Relaxed structures: Ni(001) on Sr2TiO4(001) (K2NiF4 structure)

The metal film is strained to fit the substrate, and the learned potential PET-MAD placed it. DFT then relaxed the substrate's upper half and the film's two nearest planes, with the rest of the film rigid.

The interface (52 Ni, 40 O, 20 Sr and 10 Ti atoms), relaxed in r2SCAN+rVV10:
122
Lattice="3.875 7.7499 0 -7.7499 3.875 0 0 0 28.9888" pbc="T T F"
O 0.001 0.003 5.5
O -3.874 3.878 5.5
O 0.001 3.878 5.5
O -3.874 7.753 5.5
O 0.001 7.753 5.5
Sr -1.941 1.934 5.659
Sr -5.816 5.809 5.659
Sr -1.941 5.809 5.659
Sr 1.934 5.809 5.659
Sr -1.941 9.684 5.659
Ti -3.876 3.873 7.447
Ti -0.001 3.873 7.447
Ti -3.876 7.748 7.447
Ti -0.001 7.748 7.447
Ti 3.874 7.748 7.447
O -0.004 1.936 7.457
O -5.814 3.872 7.456
O -1.939 3.872 7.456
O 1.936 3.872 7.456
O -3.879 5.811 7.457
O -0.004 5.811 7.457
O -1.939 7.747 7.456
O 1.936 7.747 7.456
O -3.879 9.686 7.457
O -0.004 9.686 7.457
Sr -1.937 1.938 9.307
Sr -5.812 5.812 9.307
Sr -1.938 5.812 9.307
Sr 1.938 5.813 9.307
Sr -1.937 9.687 9.307
O 0 0 9.467
O -3.875 3.875 9.467
O 0 3.875 9.467
O -3.875 7.75 9.467
O 0 7.75 9.467
O -1.935 5.812 11.727
O -1.958 1.929 11.794
O -5.819 5.835 11.793
O 1.949 5.789 11.793
O -1.912 9.697 11.793
Sr -7.748 3.875 11.923
Sr -3.863 3.875 11.924
Sr 0 3.884 11.924
Sr -3.873 7.74 11.923
Sr -0.008 7.749 11.923
O 0.015 1.941 13.744
O -5.806 3.862 13.744
O -1.936 3.864 13.724
O -3.883 5.813 13.723
Ti -1.936 5.812 13.747
O 0.013 5.811 13.724
O -1.934 7.76 13.723
O 1.936 7.762 13.744
O -3.885 9.683 13.744
Ti -1.924 1.942 13.76
Ti -5.805 5.801 13.759
Ti 1.935 5.823 13.759
Ti -1.946 9.682 13.759
O -3.872 1.937 13.865
O -5.81 7.75 13.866
Sr -7.748 3.875 15.513
Sr -3.825 3.89 15.578
Sr -0.013 3.922 15.577
O -1.936 5.813 15.613
Sr -3.856 7.703 15.578
Sr -0.045 7.733 15.577
O -1.779 1.979 15.79
O -5.767 5.658 15.79
O 1.898 5.968 15.79
O -2.089 9.644 15.789
Ni -1.415 1.979 17.729
Ni -5.766 5.301 17.728
Ni 1.903 6.325 17.729
Ni -2.44 9.647 17.727
Ni -4.392 3.048 18.342
Ni 0.835 3.349 18.341
Ni -7.742 3.874 18.314
Ni -2.293 4.169 18.327
Ni -0.287 5.449 18.327
Ni -3.573 6.174 18.325
Ni -1.567 7.456 18.326
Ni -4.696 8.275 18.342
Ni 0.534 8.578 18.341
Ni 0.417 1.643 19.921
Ni -6.099 3.466 19.922
Ni 2.24 8.159 19.922
Ni -4.276 9.982 19.922
Ni -2.772 2.505 19.968
Ni -0.727 3.723 20.005
Ni -4.019 4.611 20.006
Ni 1.378 4.97 19.967
Ni -1.929 5.813 20.032
Ni -5.236 6.655 19.967
Ni 0.161 7.015 20.005
Ni -3.131 7.903 20.005
Ni -1.086 9.12 19.967
Ni -1.184 2.087 21.767
Ni -4.462 2.981 21.767
Ni 0.903 3.279 21.767
Ni -7.741 3.875 21.767
Ni -2.376 4.173 21.767
Ni -5.655 5.068 21.767
Ni -0.289 5.366 21.767
Ni -3.568 6.26 21.767
Ni 1.797 6.558 21.767
Ni -1.482 7.452 21.767
Ni -4.76 8.346 21.767
Ni 0.605 8.645 21.767
Ni -2.674 9.539 21.767
Ni 0.456 1.64 23.5
Ni -2.823 2.534 23.5
Ni -6.102 3.428 23.5
Ni -0.736 3.726 23.5
Ni -4.015 4.621 23.5
Ni 1.35 4.919 23.5
Ni -1.929 5.813 23.5
Ni -5.208 6.707 23.5
Ni 0.158 7.005 23.5
Ni -3.121 7.899 23.5
Ni 2.244 8.197 23.5
Ni -1.034 9.092 23.5
Ni -4.313 9.986 23.5

The substrate's slab alone (40 O, 20 Sr and 10 Ti atoms), relaxed in r2SCAN+rVV10:
70
Lattice="3.875 7.7499 0 -7.7499 3.875 0 0 0 28.9888" pbc="T T F"
O 0.001 0.003 5.5
O -3.874 3.878 5.5
O 0.001 3.878 5.5
O -3.874 7.753 5.5
O 0.001 7.753 5.5
Sr -1.941 1.934 5.659
Sr -5.816 5.809 5.659
Sr -1.941 5.809 5.659
Sr 1.934 5.809 5.659
Sr -1.941 9.684 5.659
Ti -3.876 3.873 7.447
Ti -0.001 3.873 7.447
Ti -3.876 7.748 7.447
Ti -0.001 7.748 7.447
Ti 3.874 7.748 7.447
O -0.004 1.936 7.457
O -5.814 3.872 7.456
O -1.939 3.872 7.456
O 1.936 3.872 7.456
O -3.879 5.811 7.457
O -0.004 5.811 7.457
O -1.939 7.747 7.456
O 1.936 7.747 7.456
O -3.879 9.686 7.457
O -0.004 9.686 7.457
Sr -1.937 1.938 9.307
Sr -5.812 5.812 9.307
Sr -1.938 5.812 9.307
Sr 1.938 5.813 9.307
Sr -1.937 9.687 9.307
O 0 0 9.467
O -3.875 3.875 9.467
O 0 3.875 9.467
O -3.875 7.75 9.467
O 0 7.75 9.467
O -1.938 1.938 11.768
O -5.812 5.813 11.768
O -1.938 5.813 11.768
O 1.937 5.813 11.768
O -1.938 9.688 11.768
Sr 0 0 11.917
Sr -3.875 3.875 11.917
Sr 0 3.875 11.917
Sr -3.875 7.75 11.917
Sr 0 7.75 11.917
O -3.875 1.938 13.768
Ti -1.937 1.937 13.778
O 0 1.938 13.768
O -5.813 3.876 13.768
O -1.938 3.876 13.768
O 1.937 3.875 13.768
Ti -5.812 5.812 13.778
O -3.875 5.813 13.768
Ti -1.937 5.812 13.778
O 0 5.813 13.768
Ti 1.938 5.812 13.778
O -1.938 7.75 13.768
O 1.937 7.75 13.768
O -3.875 9.688 13.768
Ti -1.937 9.687 13.778
Sr 0 -0.001 15.554
Sr -3.875 3.874 15.554
Sr 0 3.874 15.554
Sr -3.875 7.749 15.554
Sr 0 7.749 15.554
O -1.938 1.939 15.723
O -5.813 5.814 15.723
O -1.938 5.814 15.723
O 1.937 5.814 15.723
O -1.938 9.689 15.723

The strained film alone (52 Ni atoms), relaxed in r2SCAN+rVV10:
52
Lattice="3.875 7.7499 0 -7.7499 3.875 0 0 0 28.9888" pbc="T T F"
Ni -0.792 1.941 17.942
Ni -4.071 2.835 17.942
Ni 1.294 3.134 17.942
Ni -7.35 3.73 17.942
Ni -1.985 4.028 17.942
Ni -5.263 4.922 17.942
Ni 0.102 5.22 17.942
Ni -3.177 6.114 17.942
Ni 2.188 6.412 17.942
Ni -1.09 7.307 17.942
Ni -4.369 8.201 17.942
Ni 0.996 8.499 17.942
Ni -2.283 9.393 17.942
Ni -2.432 2.388 19.658
Ni -5.71 3.283 19.658
Ni -0.345 3.581 19.658
Ni -3.624 4.475 19.658
Ni 1.741 4.773 19.658
Ni -6.903 5.369 19.658
Ni -1.537 5.667 19.658
Ni -4.816 6.561 19.658
Ni 0.549 6.859 19.658
Ni -2.73 7.754 19.658
Ni 2.636 8.052 19.658
Ni -0.643 8.946 19.658
Ni -3.922 9.84 19.658
Ni -0.793 1.941 21.459
Ni -4.072 2.835 21.459
Ni 1.294 3.133 21.459
Ni -7.35 3.729 21.459
Ni -1.985 4.027 21.459
Ni -5.264 4.922 21.459
Ni 0.102 5.22 21.459
Ni -3.177 6.114 21.459
Ni 2.188 6.412 21.459
Ni -1.091 7.306 21.459
Ni -4.37 8.2 21.459
Ni 0.996 8.498 21.459
Ni -2.283 9.393 21.459
Ni -2.432 2.388 23.192
Ni -5.711 3.282 23.192
Ni -0.346 3.58 23.192
Ni -3.624 4.474 23.192
Ni 1.741 4.772 23.192
Ni -6.903 5.369 23.192
Ni -1.538 5.667 23.192
Ni -4.817 6.561 23.192
Ni 0.549 6.859 23.192
Ni -2.73 7.753 23.192
Ni 2.635 8.051 23.192
Ni -0.644 8.945 23.192
Ni -3.922 9.84 23.192
